Relaxed structures from a DFT study of the ligand transfer F* + BCl3 → Cl* + BFCl2, which hands Cl to a top Al atom (originally bonded to 6 F) on α-AlF3(01-12) at its sixfold site

They can include metastable forms and reference structures, such as a clean host or a free molecule. Learned potentials proposed many of the starting structures, and made any amorphous part.

A slab (48 Al and 144 F atoms), relaxed in r2SCAN+rVV10 with the first 56 atoms held:
192
Lattice="13.872 0 0 0.5614 13.8607 0 0 0 27.5" pbc="T T F"
F 6.68 0.451 6
F 13.616 0.451 6.001
F 3.353 3.916 6
F 10.285 3.914 6.001
F 6.958 7.379 6.001
F 13.898 7.383 6
F 3.633 10.847 6
F 10.57 10.849 6
F 1.965 0.369 7.363
F 8.901 0.369 7.363
F 3.991 1.794 7.396
F 10.927 1.794 7.397
F 5.574 3.834 7.363
F 12.509 3.834 7.362
F 0.663 5.26 7.395
F 7.6 5.259 7.396
F 2.246 7.3 7.363
F 9.181 7.299 7.362
F 4.272 8.725 7.396
F 11.207 8.725 7.395
F 5.854 10.765 7.363
F 12.791 10.765 7.363
F 0.944 12.19 7.396
F 7.88 12.19 7.396
Al 0.153 0.141 7.579
Al 7.089 0.141 7.579
Al 3.762 3.606 7.579
Al 10.697 3.606 7.58
Al 0.434 7.072 7.579
Al 7.37 7.071 7.579
Al 4.042 10.536 7.579
Al 10.978 10.537 7.579
Al 3.605 0.18 7.966
Al 10.541 0.18 7.967
Al 0.277 3.646 7.966
Al 7.214 3.645 7.967
Al 3.886 7.111 7.966
Al 10.822 7.111 7.965
Al 0.559 10.576 7.966
Al 7.494 10.576 7.966
F 6.93 1.913 8.076
F 13.866 1.913 8.076
F 2.002 3.298 8.083
F 8.938 3.297 8.086
F 3.603 5.378 8.076
F 10.539 5.378 8.075
F 5.611 6.763 8.085
F 12.546 6.763 8.082
F 7.211 8.843 8.075
F 14.147 8.843 8.077
F 2.283 10.227 8.084
F 9.219 10.228 8.083
F 3.883 12.308 8.076
F 10.819 12.308 8.077
F 5.891 13.693 8.084
F 12.827 13.693 8.084
F 4.139 3.339 9.424
F 11.076 3.34 9.424
F 0.812 6.804 9.424
F 7.748 6.805 9.424
F 4.421 10.27 9.424
F 11.356 10.269 9.424
F 1.093 13.735 9.424
F 8.029 13.735 9.424
F 3.295 0.603 9.616
F 10.23 0.602 9.616
F 6.902 4.067 9.616
F 13.839 4.068 9.616
F 3.575 7.533 9.616
F 10.512 7.533 9.615
F 7.184 10.998 9.616
F 14.119 10.998 9.616
F 5.459 0.597 10.881
F 12.394 0.596 10.88
F 0.669 2.015 10.883
F 7.605 2.014 10.884
F 2.131 4.062 10.88
F 9.067 4.061 10.88
F 4.277 5.479 10.884
F 11.213 5.48 10.883
F 5.739 7.526 10.88
F 12.675 7.527 10.88
F 0.949 8.945 10.883
F 7.886 8.945 10.883
F 2.411 10.991 10.88
F 9.348 10.992 10.88
F 4.558 12.41 10.883
F 11.494 12.41 10.884
Al 0.274 0.275 11.142
Al 7.21 0.275 11.142
Al 3.882 3.74 11.142
Al 10.819 3.74 11.142
Al 0.555 7.206 11.142
Al 7.491 7.205 11.142
Al 4.163 10.671 11.142
Al 11.099 10.671 11.142
Al 3.745 0.278 11.353
Al 10.681 0.278 11.353
Al 0.418 3.744 11.353
Al 7.353 3.743 11.353
Al 4.026 7.208 11.353
Al 10.962 7.209 11.353
Al 0.698 10.674 11.353
Al 7.634 10.674 11.353
F 3.495 2.042 11.615
F 10.432 2.041 11.615
F 5.6 3.419 11.612
F 12.536 3.419 11.611
F 7.104 5.506 11.614
F 14.039 5.507 11.615
F 2.272 6.884 11.611
F 9.208 6.884 11.611
F 3.776 8.972 11.614
F 10.712 8.972 11.615
F 5.881 10.35 11.611
F 12.816 10.35 11.611
F 7.384 12.437 11.615
F 14.321 12.437 11.614
F 2.553 13.815 11.611
F 9.489 13.815 11.612
F 6.905 0.738 12.88
F 13.84 0.739 12.878
F 3.578 4.203 12.88
F 10.512 4.204 12.878
F 7.185 7.669 12.878
F 14.122 7.669 12.879
F 3.857 11.134 12.878
F 10.794 11.134 12.88
F 4.136 0.006 13.071
F 11.07 0.004 13.071
F 0.808 3.471 13.071
F 7.742 3.47 13.071
F 4.414 6.935 13.071
F 11.353 6.936 13.071
F 1.087 10.4 13.071
F 8.025 10.402 13.071
F 2.12 0.626 14.417
F 9.056 0.626 14.422
F 4.264 2.14 14.415
F 11.202 2.139 14.407
F 5.729 4.091 14.422
F 12.665 4.091 14.417
F 0.936 5.605 14.413
F 7.875 5.604 14.409
F 2.401 7.556 14.423
F 9.337 7.556 14.417
F 4.547 9.069 14.409
F 11.481 9.07 14.414
F 6.01 11.021 14.416
F 12.945 11.021 14.422
F 1.219 12.535 14.408
F 8.153 12.535 14.416
Al 0.378 0.411 14.527
Al 7.313 0.412 14.53
Al 3.985 3.877 14.53
Al 10.922 3.875 14.527
Al 0.658 7.342 14.53
Al 7.595 7.34 14.527
Al 4.267 10.806 14.527
Al 11.202 10.807 14.53
Al 3.883 0.393 14.916
Al 10.822 0.394 14.915
Al 0.556 3.859 14.916
Al 7.494 3.859 14.916
Al 4.167 7.325 14.916
Al 11.1 7.323 14.916
Al 0.839 10.79 14.916
Al 7.772 10.788 14.916
F 5.684 0.091 15.1
F 12.622 0.089 15.096
F 0.253 2.057 15.129
F 7.19 2.058 15.133
F 2.357 3.556 15.099
F 9.294 3.553 15.097
F 3.862 5.524 15.133
F 10.798 5.522 15.129
F 5.967 7.019 15.096
F 12.901 7.021 15.099
F 0.534 8.989 15.133
F 7.47 8.987 15.128
F 2.639 10.484 15.096
F 9.573 10.486 15.1
F 4.143 12.452 15.129
F 11.078 12.454 15.133
F 3.588 0.81 16.496
F 10.534 0.82 16.494
F 0.261 4.277 16.495
F 7.207 4.284 16.495
F 10.805 7.741 16.495
F 3.88 7.75 16.495
F 0.551 11.216 16.494
F 7.476 11.205 16.495

A slab (48 Al, 1 B, 3 Cl and 144 F atoms), relaxed in r2SCAN+rVV10 with the first 56 atoms held:
196
Lattice="13.872 0 0 0.5614 13.8607 0 0 0 27.5" pbc="T T F"
F 6.68 0.451 6
F 13.616 0.451 6.001
F 3.353 3.916 6
F 10.285 3.914 6.001
F 6.958 7.379 6.001
F 13.898 7.383 6
F 3.633 10.847 6
F 10.57 10.849 6
F 1.965 0.369 7.363
F 8.901 0.369 7.363
F 3.991 1.794 7.396
F 10.927 1.794 7.397
F 5.574 3.834 7.363
F 12.509 3.834 7.362
F 0.663 5.26 7.395
F 7.6 5.259 7.396
F 2.246 7.3 7.363
F 9.181 7.299 7.362
F 4.272 8.725 7.396
F 11.207 8.725 7.395
F 5.854 10.765 7.363
F 12.791 10.765 7.363
F 0.944 12.19 7.396
F 7.88 12.19 7.396
Al 0.153 0.141 7.579
Al 7.089 0.141 7.579
Al 3.762 3.606 7.579
Al 10.697 3.606 7.58
Al 0.434 7.072 7.579
Al 7.37 7.071 7.579
Al 4.042 10.536 7.579
Al 10.978 10.537 7.579
Al 3.605 0.18 7.966
Al 10.541 0.18 7.967
Al 0.277 3.646 7.966
Al 7.214 3.645 7.967
Al 3.886 7.111 7.966
Al 10.822 7.111 7.965
Al 0.559 10.576 7.966
Al 7.494 10.576 7.966
F 6.93 1.913 8.076
F 13.866 1.913 8.076
F 2.002 3.298 8.083
F 8.938 3.297 8.086
F 3.603 5.378 8.076
F 10.539 5.378 8.075
F 5.611 6.763 8.085
F 12.546 6.763 8.082
F 7.211 8.843 8.075
F 14.147 8.843 8.077
F 2.283 10.227 8.084
F 9.219 10.228 8.083
F 3.883 12.308 8.076
F 10.819 12.308 8.077
F 5.891 13.693 8.084
F 12.827 13.693 8.084
F 4.14 3.339 9.418
F 0.812 6.805 9.423
F 7.747 6.81 9.424
F 4.421 10.272 9.424
F 11.356 10.263 9.42
F 1.096 13.728 9.421
F 8.028 13.734 9.425
F 11.056 3.355 9.462
F 3.299 0.602 9.618
F 10.219 0.612 9.607
F 6.918 4.075 9.615
F 13.838 4.067 9.614
F 3.571 7.538 9.614
F 10.513 7.517 9.62
F 7.182 11.003 9.614
F 14.117 11.001 9.615
F 5.465 0.604 10.895
F 12.395 0.584 10.875
F 0.679 2.006 10.871
F 7.607 2.014 10.88
F 2.129 4.061 10.864
F 9.075 4.063 10.942
F 4.273 5.485 10.878
F 11.21 5.471 10.946
F 5.734 7.536 10.876
F 12.672 7.524 10.876
F 0.946 8.947 10.88
F 7.884 8.952 10.878
F 2.411 10.996 10.877
F 9.348 10.996 10.881
F 4.561 12.414 10.885
F 11.494 12.403 10.856
Al 0.28 0.274 11.135
Al 7.215 0.278 11.144
Al 3.878 3.744 11.134
Al 0.55 7.203 11.141
Al 7.486 7.212 11.142
Al 4.163 10.674 11.141
Al 11.098 10.666 11.135
Al 10.824 3.732 11.225
Al 10.678 0.269 11.315
Al 0.42 3.739 11.348
Al 7.35 3.751 11.348
Al 0.699 10.673 11.349
Al 7.632 10.677 11.35
Al 3.749 0.282 11.355
Al 4.022 7.213 11.351
Al 10.959 7.205 11.362
F 3.492 2.043 11.613
F 10.434 2.01 11.632
F 5.592 3.421 11.591
F 12.554 3.391 11.61
F 7.091 5.517 11.608
F 14.042 5.503 11.614
F 2.269 6.889 11.611
F 9.201 6.897 11.617
F 3.772 8.977 11.614
F 10.709 8.976 11.611
F 5.88 10.353 11.614
F 12.815 10.354 11.612
F 7.382 12.44 11.614
F 14.322 12.438 11.616
F 2.556 13.812 11.616
F 9.494 13.801 11.604
F 6.956 0.73 12.894
F 13.833 0.741 12.873
F 3.561 4.208 12.865
F 7.174 7.693 12.874
F 14.117 7.679 12.874
F 3.856 11.141 12.878
F 10.798 11.148 12.877
F 10.585 4.115 12.985
F 11.605 13.796 13.043
F 4.155 0.014 13.072
F 0.824 3.448 13.06
F 7.706 3.473 13.053
F 4.409 6.942 13.071
F 11.357 6.965 13.074
F 1.093 10.408 13.069
F 8.024 10.409 13.071
F 2.139 0.649 14.38
F 11.163 2.045 14.388
F 4.287 2.15 14.423
F 5.708 4.135 14.355
F 12.688 4.058 14.412
F 0.941 5.606 14.362
F 7.868 5.63 14.383
F 2.396 7.566 14.43
F 9.331 7.594 14.415
F 4.544 9.08 14.407
F 11.501 9.075 14.409
F 6.009 11.036 14.429
F 12.948 11.046 14.401
F 1.243 12.545 14.415
F 8.164 12.548 14.396
Al 0.407 0.42 14.513
Al 3.981 3.889 14.514
Al 0.654 7.339 14.522
Al 7.592 7.36 14.521
Al 4.265 10.814 14.527
Al 11.212 10.795 14.52
Al 7.302 0.42 14.562
F 9.074 0.612 14.615
Al 10.944 3.824 14.743
Al 10.862 0.343 14.807
Al 3.889 0.405 14.911
Al 0.56 3.866 14.898
Al 7.46 3.887 14.878
Al 4.163 7.33 14.917
Al 11.097 7.32 14.912
Al 0.842 10.79 14.908
Al 7.776 10.801 14.91
F 9.216 3.536 15.029
F 5.681 0.074 15.121
F 12.631 0.068 15.064
F 7.123 2.08 15.081
F 2.36 3.544 15.074
F 3.849 5.531 15.132
F 10.771 5.556 15.099
F 5.964 7.037 15.095
F 12.906 7.016 15.105
F 0.525 8.995 15.121
F 7.465 9.009 15.135
F 2.638 10.49 15.104
F 9.585 10.502 15.092
F 4.132 12.464 15.122
F 0.261 2.045 15.151
F 11.098 12.458 15.159
F 7.119 4.324 16.446
F 3.568 0.816 16.487
F 0.344 4.332 16.478
F 3.881 7.764 16.495
F 10.813 7.772 16.486
F 0.525 11.224 16.481
F 7.513 11.25 16.488
F 10.753 0.703 16.565
Cl 11.367 3.34 17.015
B 10.492 1.709 17.673
Cl 8.724 1.897 17.802
Cl 11.385 1.178 19.105

A slab (48 Al, 1 B, 3 Cl and 144 F atoms), relaxed in r2SCAN+rVV10 with the first 56 atoms held:
196
Lattice="13.872 0 0 0.5614 13.8607 0 0 0 27.5" pbc="T T F"
F 6.68 0.451 6
F 13.616 0.451 6.001
F 3.353 3.916 6
F 10.285 3.914 6.001
F 6.958 7.379 6.001
F 13.898 7.383 6
F 3.633 10.847 6
F 10.57 10.849 6
F 1.965 0.369 7.363
F 8.901 0.369 7.363
F 3.991 1.794 7.396
F 10.927 1.794 7.397
F 5.574 3.834 7.363
F 12.509 3.834 7.362
F 0.663 5.26 7.395
F 7.6 5.259 7.396
F 2.246 7.3 7.363
F 9.181 7.299 7.362
F 4.272 8.725 7.396
F 11.207 8.725 7.395
F 5.854 10.765 7.363
F 12.791 10.765 7.363
F 0.944 12.19 7.396
F 7.88 12.19 7.396
Al 0.153 0.141 7.579
Al 7.089 0.141 7.579
Al 3.762 3.606 7.579
Al 10.697 3.606 7.58
Al 0.434 7.072 7.579
Al 7.37 7.071 7.579
Al 4.042 10.536 7.579
Al 10.978 10.537 7.579
Al 3.605 0.18 7.966
Al 10.541 0.18 7.967
Al 0.277 3.646 7.966
Al 7.214 3.645 7.967
Al 3.886 7.111 7.966
Al 10.822 7.111 7.965
Al 0.559 10.576 7.966
Al 7.494 10.576 7.966
F 6.93 1.913 8.076
F 13.866 1.913 8.076
F 2.002 3.298 8.083
F 8.938 3.297 8.086
F 3.603 5.378 8.076
F 10.539 5.378 8.075
F 5.611 6.763 8.085
F 12.546 6.763 8.082
F 7.211 8.843 8.075
F 14.147 8.843 8.077
F 2.283 10.227 8.084
F 9.219 10.228 8.083
F 3.883 12.308 8.076
F 10.819 12.308 8.077
F 5.891 13.693 8.084
F 12.827 13.693 8.084
F 4.138 3.343 9.425
F 11.077 3.342 9.423
F 0.812 6.806 9.424
F 7.747 6.798 9.421
F 4.42 10.267 9.422
F 11.358 10.264 9.422
F 1.094 13.734 9.419
F 8.008 13.75 9.461
F 3.314 0.608 9.617
F 10.233 0.602 9.615
F 6.903 4.054 9.621
F 13.837 4.072 9.614
F 3.574 7.537 9.615
F 10.509 7.534 9.615
F 7.169 11.01 9.604
F 14.121 10.998 9.617
F 12.398 0.599 10.869
F 0.668 2.019 10.879
F 7.603 2.007 10.94
F 2.128 4.069 10.879
F 9.064 4.061 10.875
F 4.274 5.485 10.882
F 11.211 5.483 10.883
F 5.738 7.53 10.883
F 12.674 7.531 10.879
F 0.951 8.947 10.883
F 7.881 8.939 10.85
F 2.414 10.996 10.888
F 9.347 10.982 10.872
F 4.561 12.409 10.878
F 11.505 12.402 10.874
F 5.467 0.596 10.95
Al 0.273 0.278 11.136
Al 3.879 3.744 11.143
Al 10.815 3.739 11.141
Al 0.553 7.208 11.141
Al 7.489 7.202 11.136
Al 4.164 10.673 11.137
Al 11.104 10.671 11.138
Al 7.219 0.268 11.222
Al 10.687 0.275 11.349
Al 7.629 10.666 11.309
Al 3.743 0.282 11.354
Al 0.415 3.747 11.351
Al 7.352 3.741 11.36
Al 4.023 7.211 11.351
Al 10.961 7.21 11.351
Al 0.698 10.677 11.353
F 3.486 2.048 11.613
F 10.433 2.039 11.612
F 5.594 3.429 11.617
F 12.534 3.424 11.611
F 7.1 5.512 11.612
F 14.037 5.511 11.614
F 2.271 6.889 11.614
F 9.205 6.891 11.613
F 3.774 8.975 11.615
F 10.71 8.974 11.614
F 5.882 10.339 11.602
F 12.818 10.345 11.614
F 7.388 12.407 11.63
F 14.317 12.438 11.613
F 2.548 13.813 11.592
F 9.51 13.787 11.608
F 13.849 0.742 12.871
F 3.569 4.216 12.879
F 10.511 4.215 12.873
F 7.189 7.686 12.88
F 14.119 7.673 12.878
F 3.89 11.137 12.883
F 10.789 11.13 12.879
F 6.981 0.659 12.977
F 8.003 10.326 13.029
F 0.802 3.478 13.071
F 7.751 3.502 13.072
F 4.415 6.939 13.072
F 11.349 6.951 13.074
F 1.095 10.403 13.069
F 11.663 13.848 13.055
F 4.642 13.858 13.068
F 2.112 0.644 14.434
F 9.095 0.618 14.388
F 11.219 2.147 14.356
F 4.26 2.151 14.411
F 5.724 4.123 14.414
F 12.663 4.109 14.431
F 0.938 5.613 14.41
F 7.889 5.614 14.41
F 2.399 7.568 14.428
F 9.335 7.588 14.416
F 4.554 9.076 14.389
F 11.494 9.083 14.437
F 12.953 11.043 14.4
F 1.238 12.536 14.41
F 8.148 12.45 14.364
Al 0.376 0.416 14.524
Al 3.986 3.885 14.527
Al 10.921 3.875 14.521
Al 0.654 7.347 14.528
Al 7.6 7.338 14.525
Al 4.25 10.804 14.537
Al 11.217 10.82 14.531
F 6.024 11.003 14.542
Al 7.358 0.36 14.728
Al 7.806 10.751 14.784
Al 3.877 0.4 14.905
Al 10.83 0.408 14.893
Al 0.555 3.864 14.917
Al 7.492 3.855 14.909
Al 4.165 7.329 14.909
Al 11.102 7.326 14.919
Al 0.835 10.797 14.91
F 5.632 0.041 15.012
F 12.628 0.072 15.075
F 0.238 2.065 15.126
F 7.161 2.089 15.092
F 9.3 3.547 15.1
F 2.356 3.564 15.097
F 3.857 5.536 15.137
F 10.785 5.53 15.119
F 5.974 7.038 15.097
F 12.899 7.023 15.103
F 0.521 8.995 15.125
F 2.63 10.463 15.101
F 9.559 10.464 15.053
F 4.116 12.441 15.134
F 11.07 12.456 15.135
F 7.476 9.007 15.162
F 3.604 0.804 16.493
F 10.626 0.88 16.471
F 0.279 4.293 16.497
F 7.211 4.303 16.485
F 10.793 7.743 16.497
F 3.902 7.785 16.485
F 0.537 11.212 16.489
F 7.556 11.216 16.51
Cl 8.311 13.826 17.015
B 8.141 11.988 17.688
Cl 9.762 11.332 18.043
Cl 6.928 11.96 18.975

A slab (48 Al, 1 B, 3 Cl and 144 F atoms), relaxed in r2SCAN+rVV10 with the first 56 atoms held:
196
Lattice="13.872 0 0 0.5614 13.8607 0 0 0 27.5" pbc="T T F"
F 6.68 0.451 6
F 13.616 0.451 6.001
F 3.353 3.916 6
F 10.285 3.914 6.001
F 6.958 7.379 6.001
F 13.898 7.383 6
F 3.633 10.847 6
F 10.57 10.849 6
F 1.965 0.369 7.363
F 8.901 0.369 7.363
F 3.991 1.794 7.396
F 10.927 1.794 7.397
F 5.574 3.834 7.363
F 12.509 3.834 7.362
F 0.663 5.26 7.395
F 7.6 5.259 7.396
F 2.246 7.3 7.363
F 9.181 7.299 7.362
F 4.272 8.725 7.396
F 11.207 8.725 7.395
F 5.854 10.765 7.363
F 12.791 10.765 7.363
F 0.944 12.19 7.396
F 7.88 12.19 7.396
Al 0.153 0.141 7.579
Al 7.089 0.141 7.579
Al 3.762 3.606 7.579
Al 10.697 3.606 7.58
Al 0.434 7.072 7.579
Al 7.37 7.071 7.579
Al 4.042 10.536 7.579
Al 10.978 10.537 7.579
Al 3.605 0.18 7.966
Al 10.541 0.18 7.967
Al 0.277 3.646 7.966
Al 7.214 3.645 7.967
Al 3.886 7.111 7.966
Al 10.822 7.111 7.965
Al 0.559 10.576 7.966
Al 7.494 10.576 7.966
F 6.93 1.913 8.076
F 13.866 1.913 8.076
F 2.002 3.298 8.083
F 8.938 3.297 8.086
F 3.603 5.378 8.076
F 10.539 5.378 8.075
F 5.611 6.763 8.085
F 12.546 6.763 8.082
F 7.211 8.843 8.075
F 14.147 8.843 8.077
F 2.283 10.227 8.084
F 9.219 10.228 8.083
F 3.883 12.308 8.076
F 10.819 12.308 8.077
F 5.891 13.693 8.084
F 12.827 13.693 8.084
F 4.137 3.342 9.425
F 11.08 3.336 9.422
F 0.809 6.806 9.425
F 7.749 6.802 9.418
F 4.416 10.272 9.424
F 11.359 10.264 9.421
F 1.1 13.735 9.42
F 8.014 13.754 9.461
F 3.312 0.602 9.621
F 10.218 0.621 9.603
F 6.902 4.05 9.618
F 13.834 4.069 9.615
F 3.57 7.533 9.615
F 10.511 7.532 9.615
F 7.183 10.995 9.615
F 14.117 11 9.616
F 12.4 0.603 10.845
F 5.467 0.602 10.948
F 0.667 2.018 10.888
F 7.607 2.007 10.943
F 2.125 4.066 10.876
F 9.069 4.056 10.869
F 4.272 5.483 10.885
F 11.211 5.477 10.887
F 5.734 7.53 10.873
F 12.672 7.527 10.88
F 0.945 8.949 10.888
F 7.886 8.94 10.87
F 2.406 10.996 10.882
F 9.351 10.987 10.873
F 4.557 12.413 10.889
F 11.505 12.408 10.857
Al 0.276 0.278 11.135
Al 3.879 3.743 11.144
Al 10.816 3.739 11.137
Al 0.552 7.209 11.142
Al 7.486 7.205 11.133
Al 4.162 10.674 11.143
Al 11.097 10.67 11.136
Al 7.218 0.267 11.223
Al 10.687 0.278 11.305
Al 3.748 0.282 11.364
Al 0.415 3.749 11.351
Al 7.351 3.743 11.355
Al 4.022 7.212 11.352
Al 10.958 7.209 11.351
Al 0.695 10.678 11.354
Al 7.634 10.666 11.351
F 3.485 2.047 11.615
F 10.444 2.034 11.616
F 5.594 3.427 11.618
F 12.533 3.421 11.612
F 7.098 5.51 11.595
F 14.035 5.51 11.616
F 2.267 6.888 11.612
F 9.206 6.884 11.608
F 3.768 8.974 11.612
F 10.712 8.973 11.617
F 5.878 10.341 11.608
F 12.812 10.354 11.613
F 7.388 12.416 11.625
F 14.313 12.444 11.612
F 2.547 13.82 11.61
F 9.521 13.793 11.613
F 13.82 0.738 12.88
F 3.556 4.211 12.877
F 10.507 4.186 12.881
F 7.178 7.663 12.867
F 14.117 7.674 12.88
F 3.843 11.134 12.876
F 10.797 11.15 12.875
F 11.146 0.004 13.017
F 6.983 0.661 12.977
F 4.105 0.007 13.081
F 0.798 3.475 13.073
F 7.763 3.524 13.062
F 4.407 6.944 13.072
F 11.351 6.928 13.067
F 1.064 10.417 13.08
F 8.041 10.365 13.059
F 2.109 0.631 14.423
F 9.126 0.67 14.352
F 4.258 2.157 14.42
F 5.714 4.14 14.392
F 12.651 4.095 14.409
F 0.926 5.611 14.42
F 7.887 5.617 14.416
F 2.393 7.566 14.425
F 9.337 7.568 14.402
F 4.542 9.077 14.419
F 11.479 9.075 14.377
F 6.004 11.032 14.366
F 1.182 12.548 14.429
F 8.18 12.493 14.381
Al 0.376 0.422 14.528
F 11.209 2.138 14.491
Al 3.978 3.889 14.526
Al 10.91 3.902 14.534
Al 7.59 7.346 14.518
Al 0.652 7.35 14.53
Al 4.267 10.817 14.525
Al 11.187 10.804 14.527
F 12.926 11.036 14.46
Al 7.372 0.377 14.728
Al 10.834 0.375 14.765
Al 3.891 0.4 14.92
Al 0.551 3.868 14.912
Al 7.474 3.876 14.897
Al 4.163 7.331 14.919
Al 11.094 7.341 14.904
Al 0.833 10.791 14.93
Al 7.763 10.789 14.894
F 7.159 2.117 15.032
F 5.657 0.077 15.085
F 12.591 0.118 15.122
F 0.234 2.062 15.13
F 2.344 3.565 15.099
F 9.297 3.559 15.113
F 3.84 5.534 15.136
F 10.791 5.541 15.138
F 5.961 7.018 15.09
F 12.894 7.031 15.096
F 0.523 8.995 15.137
F 7.464 8.985 15.108
F 2.629 10.492 15.089
F 9.578 10.491 15.124
F 4.13 12.453 15.142
F 11.061 12.494 15.082
F 3.568 0.829 16.494
F 10.491 0.804 16.478
F 0.23 4.267 16.492
F 7.188 4.291 16.481
F 3.874 7.754 16.498
F 10.807 7.781 16.479
F 7.404 11.13 16.478
F 0.551 11.213 16.511
Cl 7.873 0.075 17.012
B 9.689 0.386 17.704
Cl 10.914 12.703 18.29
Cl 9.666 1.779 18.796

A slab (48 Al, 1 Cl and 143 F atoms), relaxed in r2SCAN+rVV10 with the first 56 atoms held:
192
Lattice="13.872 0 0 0.5614 13.8607 0 0 0 27.5" pbc="T T F"
F 6.68 0.451 6
F 13.616 0.451 6.001
F 3.353 3.916 6
F 10.285 3.914 6.001
F 6.958 7.379 6.001
F 13.898 7.383 6
F 3.633 10.847 6
F 10.57 10.849 6
F 1.965 0.369 7.363
F 8.901 0.369 7.363
F 3.991 1.794 7.396
F 10.927 1.794 7.397
F 5.574 3.834 7.363
F 12.509 3.834 7.362
F 0.663 5.26 7.395
F 7.6 5.259 7.396
F 2.246 7.3 7.363
F 9.181 7.299 7.362
F 4.272 8.725 7.396
F 11.207 8.725 7.395
F 5.854 10.765 7.363
F 12.791 10.765 7.363
F 0.944 12.19 7.396
F 7.88 12.19 7.396
Al 0.153 0.141 7.579
Al 7.089 0.141 7.579
Al 3.762 3.606 7.579
Al 10.697 3.606 7.58
Al 0.434 7.072 7.579
Al 7.37 7.071 7.579
Al 4.042 10.536 7.579
Al 10.978 10.537 7.579
Al 3.605 0.18 7.966
Al 10.541 0.18 7.967
Al 0.277 3.646 7.966
Al 7.214 3.645 7.967
Al 3.886 7.111 7.966
Al 10.822 7.111 7.965
Al 0.559 10.576 7.966
Al 7.494 10.576 7.966
F 6.93 1.913 8.076
F 13.866 1.913 8.076
F 2.002 3.298 8.083
F 8.938 3.297 8.086
F 3.603 5.378 8.076
F 10.539 5.378 8.075
F 5.611 6.763 8.085
F 12.546 6.763 8.082
F 7.211 8.843 8.075
F 14.147 8.843 8.077
F 2.283 10.227 8.084
F 9.219 10.228 8.083
F 3.883 12.308 8.076
F 10.819 12.308 8.077
F 5.891 13.693 8.084
F 12.827 13.693 8.084
F 4.139 3.339 9.424
F 11.076 3.34 9.424
F 0.811 6.805 9.424
F 7.748 6.805 9.424
F 4.42 10.27 9.424
F 11.357 10.268 9.423
F 1.093 13.736 9.424
F 8.028 13.734 9.424
F 3.295 0.603 9.616
F 10.23 0.603 9.616
F 6.903 4.067 9.616
F 13.84 4.068 9.616
F 3.575 7.533 9.616
F 10.511 7.533 9.615
F 7.183 10.997 9.616
F 14.119 10.998 9.616
F 5.458 0.596 10.88
F 12.395 0.596 10.879
F 0.67 2.015 10.884
F 7.604 2.014 10.884
F 2.131 4.062 10.882
F 9.067 4.061 10.883
F 4.277 5.479 10.883
F 11.214 5.48 10.882
F 5.739 7.527 10.879
F 12.675 7.527 10.881
F 0.949 8.945 10.885
F 7.886 8.945 10.884
F 2.411 10.991 10.881
F 9.348 10.992 10.879
F 4.558 12.41 10.883
F 11.494 12.409 10.88
Al 0.274 0.276 11.141
Al 7.21 0.275 11.142
Al 3.882 3.74 11.142
Al 10.819 3.74 11.143
Al 0.555 7.206 11.142
Al 7.491 7.205 11.142
Al 4.163 10.67 11.142
Al 11.099 10.67 11.141
Al 3.745 0.278 11.353
Al 10.681 0.277 11.352
Al 0.418 3.744 11.354
Al 7.353 3.743 11.353
Al 4.026 7.208 11.352
Al 10.962 7.208 11.352
Al 0.698 10.674 11.353
Al 7.635 10.674 11.353
F 3.495 2.041 11.615
F 10.432 2.041 11.614
F 5.599 3.419 11.611
F 12.537 3.419 11.612
F 7.103 5.507 11.614
F 14.039 5.507 11.615
F 2.272 6.884 11.611
F 9.208 6.884 11.611
F 3.776 8.971 11.615
F 10.712 8.972 11.614
F 5.881 10.349 11.612
F 12.816 10.35 11.612
F 7.384 12.437 11.615
F 14.32 12.438 11.615
F 2.553 13.814 11.611
F 9.489 13.814 11.609
F 6.903 0.737 12.88
F 13.842 0.74 12.877
F 3.577 4.203 12.88
F 10.519 4.207 12.879
F 7.185 7.67 12.878
F 14.122 7.668 12.88
F 3.857 11.134 12.879
F 10.793 11.134 12.878
F 4.136 0.003 13.07
F 0.807 3.472 13.074
F 7.74 3.469 13.07
F 4.416 6.935 13.071
F 11.35 6.936 13.071
F 1.086 10.403 13.073
F 8.027 10.404 13.072
F 11.635 13.859 13.067
F 2.121 0.625 14.416
F 9.062 0.626 14.388
F 4.265 2.138 14.409
F 11.199 2.133 14.378
F 5.729 4.089 14.423
F 12.665 4.083 14.43
F 0.935 5.604 14.419
F 7.87 5.605 14.407
F 2.401 7.555 14.417
F 9.336 7.554 14.421
F 4.547 9.07 14.411
F 11.479 9.07 14.409
F 6.01 11.023 14.415
F 12.944 11.022 14.426
F 1.216 12.536 14.417
F 8.157 12.536 14.419
Al 0.379 0.412 14.526
Al 7.315 0.412 14.531
Al 3.986 3.875 14.53
Al 10.923 3.875 14.531
Al 0.658 7.341 14.53
Al 7.593 7.341 14.528
Al 4.268 10.807 14.528
Al 11.201 10.806 14.528
Al 3.885 0.393 14.914
Al 10.815 0.402 14.915
Al 0.558 3.856 14.922
Al 7.494 3.86 14.915
Al 4.165 7.324 14.915
Al 11.1 7.323 14.916
Al 0.839 10.788 14.918
Al 7.773 10.789 14.917
F 5.686 0.092 15.098
F 12.615 0.091 15.086
F 0.254 2.054 15.133
F 7.197 2.057 15.133
F 2.359 3.552 15.101
F 9.293 3.558 15.087
F 3.861 5.522 15.131
F 10.8 5.522 15.133
F 5.965 7.021 15.099
F 12.901 7.023 15.097
F 0.535 8.988 15.132
F 7.47 8.988 15.128
F 2.639 10.485 15.098
F 9.575 10.489 15.103
F 4.144 12.452 15.132
F 11.077 12.46 15.123
F 3.587 0.814 16.493
F 0.267 4.271 16.502
F 7.209 4.286 16.494
F 3.873 7.749 16.493
F 10.81 7.746 16.495
F 0.549 11.211 16.497
F 7.472 11.204 16.496
Cl 10.45 0.96 16.947
